Relaxed structures from a DFT study of the gas-phase protolysis SiCl4 + HCOOH → SiCl3OCHO + HCl

They can include metastable forms and fragments. Learned potentials proposed many of the starting structures.

A free molecule (1 C, 3 Cl, 1 H, 2 O and 1 Si atoms, singlet), relaxed in ωB97X-D3(BJ):
8
pbc="F F F"
O 1.294 -1.337 -0.713
C 0.209 -1.078 -1.141
H -0.26 -1.552 -2.024
O -0.624 -0.152 -0.604
Si -0.232 0.747 0.732
Cl -1.84 1.92 1.044
Cl 0.067 -0.438 2.331
Cl 1.385 1.889 0.375
